Relaxed structures: Fd-3m ScNi2(110) on Fm-3m Ca(110)

2 cells of ScNi2(110) on 3 of Ca(110), with [001] along [1-1-2]; the film is strained by −0.5% and −0.5% in the plane and +0.5% along its normal. The learned potential PET-MAD placed the film on the substrate, for up to three pairs of terminations. DFT then relaxed up to 6 Å on each side of the interface, with the rest of the substrate held and the rest of the film rigid, and the same atoms of each slab alone.

The interface (18 Ca, 40 Ni and 20 Sc atoms), relaxed in r2SCAN+rVV10:
78
Lattice="3.928 5.555 0 -7.8559 5.555 0 0 0 34.56" pbc="T T F"
Ca -1.97 2.772 6.718
Ca 1.958 2.772 6.718
Ca -1.97 8.327 6.718
Ca -3.929 5.55 8.609
Ca -0.001 5.55 8.609
Ca -3.929 11.105 8.609
Ca -1.958 2.779 10.544
Ca -5.886 8.334 10.544
Ca -1.958 8.334 10.544
Ca -3.956 5.257 12.327
Ca -0.014 0.074 12.391
Ca 0.079 5.785 12.38
Ca -5.5 8.009 14.618
Ca -0.671 3.649 14.976
Ca -2.724 6.361 15.341
Ca 0.071 8.142 15.479
Ca -6.358 4.775 15.647
Ca 2.302 5.717 15.726
Ni 0.119 1.874 17.077
Ni -0.21 5.826 17.114
Ni -4.067 8.63 17.122
Ni -3.917 4.704 17.195
Sc -1.624 3.795 18.177
Sc 1.415 3.901 18.224
Sc -5.446 6.629 18.202
Ni -3.991 10.819 18.242
Ni 1.891 6.677 18.268
Ni -0.064 8.049 18.329
Ni -2.018 9.436 18.306
Sc -2.419 6.756 18.373
Ni -0.058 1.796 19.463
Ni -3.989 4.583 19.528
Ni -0.045 5.947 19.494
Ni -3.989 8.761 19.5
Sc -2.489 2.495 20.697
Ni -0.061 3.875 20.676
Sc -6.439 5.305 20.677
Ni -2.013 5.274 20.697
Sc 2.393 5.258 20.679
Ni -3.977 6.676 20.699
Ni -5.951 8.049 20.675
Sc -1.511 8.087 20.76
Ni -0.051 1.802 21.904
Ni -3.972 4.599 21.928
Ni -0.055 5.957 21.914
Ni -3.997 8.745 21.918
Sc -1.53 3.882 23.118
Sc 1.421 3.889 23.118
Sc -5.458 6.66 23.118
Sc -2.507 6.667 23.118
Ni 1.909 6.66 23.118
Ni -0.05 8.053 23.117
Ni -2.019 9.437 23.118
Ni -3.978 10.83 23.117
Ni -0.046 1.813 24.327
Ni -3.974 4.591 24.327
Ni -0.061 5.959 24.33
Ni -3.989 8.736 24.33
Sc -2.512 2.485 25.452
Ni -0.052 3.885 25.538
Sc -6.44 5.263 25.452
Ni -2.019 5.273 25.54
Sc 2.413 5.284 25.45
Ni -3.98 6.663 25.538
Ni -5.947 8.05 25.54
Sc -1.515 8.061 25.45
Ni 0.015 1.901 26.845
Ni -3.913 4.678 26.845
Ni -0.124 5.867 26.844
Ni -4.052 8.645 26.844
Ni 1.91 6.658 27.67
Ni -0.05 8.051 27.666
Ni -2.018 9.435 27.67
Ni -3.978 10.829 27.666
Sc -1.602 3.774 27.863
Sc 1.5 3.992 27.862
Sc -5.53 6.552 27.863
Sc -2.428 6.77 27.862

The strained slab of Fd-3m ScNi2(110) alone (40 Ni and 20 Sc atoms), relaxed in r2SCAN+rVV10:
60
Lattice="3.928 5.555 0 -7.8559 5.555 0 0 0 24" pbc="T T F"
Ni 0.04 1.935 6.675
Ni -3.888 4.712 6.675
Ni -0.155 5.826 6.675
Ni -4.083 8.603 6.675
Sc -1.582 3.808 7.605
Sc 1.466 3.952 7.607
Sc -5.51 6.586 7.605
Sc -2.462 6.73 7.607
Ni 1.906 6.658 7.796
Ni -0.057 8.047 7.796
Ni -2.022 9.435 7.796
Ni -3.985 10.824 7.796
Ni -0.058 1.797 8.951
Ni -3.986 4.575 8.951
Ni -0.057 5.964 8.952
Ni -3.985 8.742 8.952
Sc -2.502 2.507 10.141
Ni -0.058 3.881 10.135
Sc -6.43 5.284 10.141
Ni -2.022 5.269 10.135
Sc 2.387 5.255 10.142
Ni -3.986 6.658 10.135
Ni -5.95 8.047 10.135
Sc -1.541 8.032 10.142
Ni -0.053 1.806 11.353
Ni -3.981 4.583 11.353
Ni -0.064 5.955 11.354
Ni -3.992 8.733 11.354
Sc -1.534 3.877 12.56
Sc 1.418 3.884 12.56
Sc -5.461 6.655 12.56
Sc -2.51 6.662 12.56
Ni 1.905 6.655 12.56
Ni -0.053 8.048 12.56
Ni -2.022 9.432 12.56
Ni -3.981 10.825 12.56
Ni -0.05 1.808 13.769
Ni -3.978 4.586 13.769
Ni -0.065 5.954 13.772
Ni -3.993 8.731 13.772
Sc -2.515 2.48 14.894
Sc -6.443 5.258 14.894
Sc 2.409 5.279 14.892
Sc -1.519 8.056 14.892
Ni -0.055 3.88 14.98
Ni -2.022 5.268 14.982
Ni -3.983 6.658 14.98
Ni -5.95 8.045 14.982
Ni 0.011 1.896 16.287
Ni -3.916 4.673 16.287
Ni -0.127 5.862 16.286
Ni -4.055 8.64 16.286
Ni 1.907 6.653 17.112
Ni -0.054 8.046 17.109
Ni -2.021 9.43 17.112
Ni -3.982 10.824 17.109
Sc -1.605 3.769 17.306
Sc 1.497 3.987 17.304
Sc -5.533 6.547 17.306
Sc -2.431 6.765 17.304

The interface (18 Ca, 40 Ni and 20 Sc atoms), relaxed in r2SCAN+rVV10:
78
Lattice="3.928 5.555 0 -7.8559 5.555 0 0 0 35.84" pbc="T T F"
Ca -1.97 2.772 6.838
Ca 1.958 2.772 6.838
Ca -1.97 8.327 6.838
Ca -3.929 5.55 8.729
Ca -0.001 5.55 8.729
Ca -3.929 11.105 8.729
Ca -1.958 2.779 10.663
Ca -5.886 8.334 10.663
Ca -1.958 8.334 10.663
Ca -4.042 10.868 12.399
Ca -0.007 5.554 12.582
Ca -3.94 5.849 12.613
Ca 0.968 2.147 14.696
Ca -2.422 3.075 14.681
Ca -1.914 9.42 15.405
Ca 2.632 4.92 15.817
Ca -0.507 5.897 16.171
Ca -3.906 6.829 16.333
Ni -7.274 6.082 17.187
Ni -3.702 3.206 17.253
Sc -1.4 2.171 18.09
Ni -1.844 7.801 18.285
Ni -3.781 9.274 18.259
Sc 1.632 2.479 18.388
Sc -5.383 4.975 18.497
Ni 2.1 5.149 18.467
Sc -2.342 5.039 18.606
Ni 0.198 6.548 18.56
Ni 0.088 4.389 19.499
Ni -3.839 7.157 19.46
Ni 0.149 0.237 19.557
Ni -3.881 3.041 19.621
Ni 0.113 2.33 20.739
Ni -1.853 3.704 20.796
Sc 2.555 3.728 20.813
Ni -3.825 5.122 20.823
Ni -5.78 6.518 20.785
Sc -1.333 6.511 20.85
Sc 1.643 6.551 20.786
Sc -2.388 9.24 20.851
Ni 0.112 0.252 21.98
Ni -3.819 3.036 22.007
Ni 0.115 4.41 21.976
Ni -3.821 7.203 21.983
Sc -1.368 2.33 23.214
Sc 1.584 2.337 23.214
Sc -5.296 5.107 23.214
Sc -2.344 5.114 23.214
Ni 2.071 5.107 23.214
Ni 0.112 6.5 23.213
Ni -1.857 7.885 23.214
Ni -3.816 9.278 23.213
Ni 0.121 0.269 24.379
Ni -3.807 3.047 24.379
Ni 0.11 4.42 24.442
Ni -3.818 7.197 24.442
Ni 0.111 2.338 25.631
Ni -1.852 3.724 25.633
Sc 2.558 3.709 25.609
Ni -3.817 5.116 25.631
Ni -5.78 6.502 25.633
Sc -1.37 6.487 25.609
Sc 1.583 6.497 25.585
Sc -2.344 9.275 25.585
Ni 0.114 0.257 26.755
Ni -3.814 3.034 26.755
Ni 0.048 4.327 26.953
Ni -3.88 7.105 26.953
Ni 2.072 5.113 27.862
Ni 0.117 6.497 27.86
Ni -1.856 7.89 27.862
Ni -3.811 9.275 27.86
Sc -1.444 2.215 28.108
Sc 1.63 2.395 28.073
Sc -5.372 4.992 28.108
Sc -2.298 5.173 28.073
Ni 0.201 0.37 29.015
Ni -3.727 3.147 29.015

The strained slab of Fd-3m ScNi2(110) alone (40 Ni and 20 Sc atoms), relaxed in r2SCAN+rVV10:
60
Lattice="3.928 5.555 0 -7.8559 5.555 0 0 0 25.6" pbc="T T F"
Ni 0.192 0.37 6.974
Ni -3.736 3.148 6.974
Sc -1.45 2.215 7.912
Sc 1.62 2.392 7.922
Sc -5.377 4.994 7.913
Sc -2.307 5.169 7.922
Ni 2.067 5.114 8.145
Ni 0.111 6.498 8.145
Ni -1.861 7.891 8.145
Ni -3.817 9.275 8.145
Ni 0.048 4.334 9.063
Ni -3.88 7.111 9.063
Ni 0.107 0.253 9.228
Ni -3.821 3.03 9.228
Ni 0.103 2.333 10.371
Ni -1.858 3.72 10.371
Sc 2.547 3.702 10.401
Ni -3.825 5.11 10.371
Ni -5.786 6.497 10.371
Sc -1.381 6.48 10.401
Sc 1.579 6.499 10.436
Sc -2.349 9.277 10.436
Ni 0.112 0.26 11.601
Ni -3.816 3.037 11.601
Ni 0.101 4.411 11.574
Ni -3.827 7.188 11.574
Sc -1.372 2.328 12.811
Sc 1.58 2.335 12.811
Sc -5.3 5.105 12.811
Sc -2.348 5.112 12.811
Ni 2.067 5.105 12.811
Ni 0.109 6.498 12.81
Ni -1.86 7.883 12.811
Ni -3.819 9.276 12.81
Ni 0.117 0.267 13.976
Ni -3.811 3.045 13.976
Ni 0.106 4.418 14.04
Ni -3.822 7.195 14.04
Ni 0.108 2.336 15.228
Ni -1.856 3.722 15.23
Sc 2.554 3.707 15.206
Ni -3.821 5.114 15.228
Ni -5.784 6.5 15.23
Sc -1.374 6.484 15.206
Sc 1.58 6.495 15.182
Sc -2.348 9.273 15.182
Ni 0.11 0.255 16.352
Ni -3.818 3.032 16.352
Ni 0.044 4.325 16.55
Ni -3.884 7.102 16.55
Ni 2.068 5.111 17.459
Ni 0.113 6.495 17.457
Ni -1.86 7.888 17.459
Ni -3.815 9.273 17.457
Sc -1.448 2.213 17.705
Sc 1.626 2.393 17.67
Sc -5.376 4.99 17.705
Sc -2.302 5.171 17.67
Ni 0.197 0.367 18.612
Ni -3.731 3.145 18.612

The interface (18 Ca, 40 Ni and 20 Sc atoms), relaxed in r2SCAN+rVV10:
78
Lattice="3.928 5.555 0 -7.8559 5.555 0 0 0 35.84" pbc="T T F"
Ca -1.97 2.772 6.836
Ca 1.958 2.772 6.836
Ca -1.97 8.327 6.836
Ca -3.929 5.55 8.728
Ca -0.001 5.55 8.728
Ca -3.929 11.105 8.728
Ca -1.958 2.779 10.662
Ca -5.886 8.334 10.662
Ca -1.958 8.334 10.662
Ca 0.098 0.257 12.58
Ca -3.787 5.535 12.559
Ca 0.01 5.482 12.707
Ca -5.267 8.516 14.277
Ca -1.696 8.588 14.514
Ca -2.338 2.421 15.394
Ca -7.086 6.038 16.263
Ca -3.376 6.062 16.291
Ca 0.35 4.412 16.36
Sc -4.733 9.04 18.224
Sc -1.625 9.335 18.308
Ni 0.702 2.31 18.434
Ni -1.299 3.684 18.457
Ni -5.2 6.43 18.488
Sc -0.838 6.451 18.499
Sc 2.236 6.529 18.464
Ni -3.213 5.034 18.645
Ni -7.234 5.669 19.345
Ni 0.738 4.466 19.381
Ni -3.188 7.236 19.416
Ni -3.257 2.895 19.454
Ni 2.661 5.071 20.703
Ni -1.275 7.869 20.74
Ni -3.232 9.255 20.688
Sc -0.755 2.317 20.805
Sc -4.734 5.079 20.813
Ni 0.695 6.457 20.766
Sc -5.669 7.888 20.757
Sc -1.763 5.082 20.857
Ni -3.236 3.004 21.919
Ni 0.701 4.378 21.912
Ni -7.164 5.785 21.892
Ni -3.244 7.182 21.911
Ni 0.692 2.307 23.14
Ni -5.205 6.484 23.139
Sc -4.71 9.259 23.147
Ni -1.272 3.7 23.154
Ni -3.241 5.093 23.156
Sc -0.769 6.5 23.177
Sc 2.167 6.467 23.157
Sc -1.782 9.251 23.164
Ni -3.241 3.003 24.338
Ni 0.694 4.4 24.337
Ni -7.169 5.78 24.338
Ni -3.234 7.178 24.337
Sc -0.786 2.305 25.572
Sc -4.714 5.082 25.572
Sc -1.758 5.096 25.573
Ni 2.655 5.089 25.558
Ni 0.693 6.479 25.555
Sc -5.686 7.874 25.573
Ni -1.273 7.867 25.558
Ni -3.235 9.256 25.555
Ni -3.243 2.995 26.731
Ni 0.699 4.407 26.731
Ni -7.171 5.773 26.731
Ni -3.229 7.184 26.731
Ni 0.693 2.312 27.894
Ni -1.271 3.7 27.897
Ni -3.235 5.089 27.894
Ni -5.199 6.478 27.897
Sc -0.835 6.401 28.109
Sc 2.219 6.554 28.107
Sc -4.763 9.179 28.109
Sc -1.709 9.331 28.107
Ni -3.323 2.883 29.017
Ni 0.779 4.518 29.015
Ni -7.251 5.66 29.017
Ni -3.149 7.295 29.015

The strained slab of Fd-3m ScNi2(110) alone (40 Ni and 20 Sc atoms), relaxed in r2SCAN+rVV10:
60
Lattice="3.928 5.555 0 -7.8559 5.555 0 0 0 24" pbc="T T F"
Sc -0.867 6.398 6.677
Sc 2.229 6.611 6.678
Sc -4.795 9.175 6.677
Sc -1.699 9.388 6.678
Ni 0.682 2.338 6.853
Ni -1.283 3.726 6.852
Ni -3.246 5.116 6.853
Ni -5.211 6.504 6.852
Ni -3.31 2.944 7.703
Ni 0.743 4.511 7.702
Ni -7.238 5.722 7.703
Ni -3.185 7.288 7.702
Ni 2.644 5.116 9.001
Ni 0.68 6.505 9.001
Ni -1.284 7.893 9.001
Ni -3.248 9.282 9.001
Sc -0.788 2.345 9.084
Sc -4.716 5.123 9.084
Sc -1.78 5.109 9.084
Sc -5.707 7.886 9.084
Ni -3.254 3.025 10.206
Ni 0.685 4.429 10.205
Ni -7.182 5.803 10.206
Ni -3.243 7.207 10.205
Ni 0.68 2.339 11.433
Ni -1.285 3.728 11.433
Ni -3.248 5.116 11.433
Ni -5.212 6.505 11.433
Sc -0.788 6.514 11.443
Sc 2.146 6.497 11.443
Sc -4.716 9.291 11.443
Sc -1.782 9.274 11.443
Ni -3.253 3.029 12.627
Ni 0.683 4.427 12.625
Ni -7.181 5.807 12.627
Ni -3.246 7.204 12.625
Ni 2.644 5.116 13.846
Ni 0.681 6.505 13.844
Ni -1.284 7.893 13.846
Ni -3.247 9.283 13.844
Sc -0.797 2.332 13.861
Sc -4.725 5.109 13.861
Sc -1.77 5.123 13.862
Sc -5.698 7.9 13.862
Ni -3.255 3.022 15.02
Ni 0.687 4.433 15.019
Ni -7.182 5.8 15.02
Ni -3.241 7.211 15.019
Ni 0.681 2.338 16.183
Ni -1.283 3.727 16.185
Ni -3.247 5.116 16.183
Ni -5.211 6.504 16.185
Sc -0.847 6.428 16.398
Sc 2.208 6.58 16.395
Sc -4.775 9.206 16.398
Sc -1.72 9.358 16.395
Ni -3.335 2.909 17.305
Ni 0.768 4.544 17.304
Ni -7.263 5.687 17.305
Ni -3.16 7.322 17.304
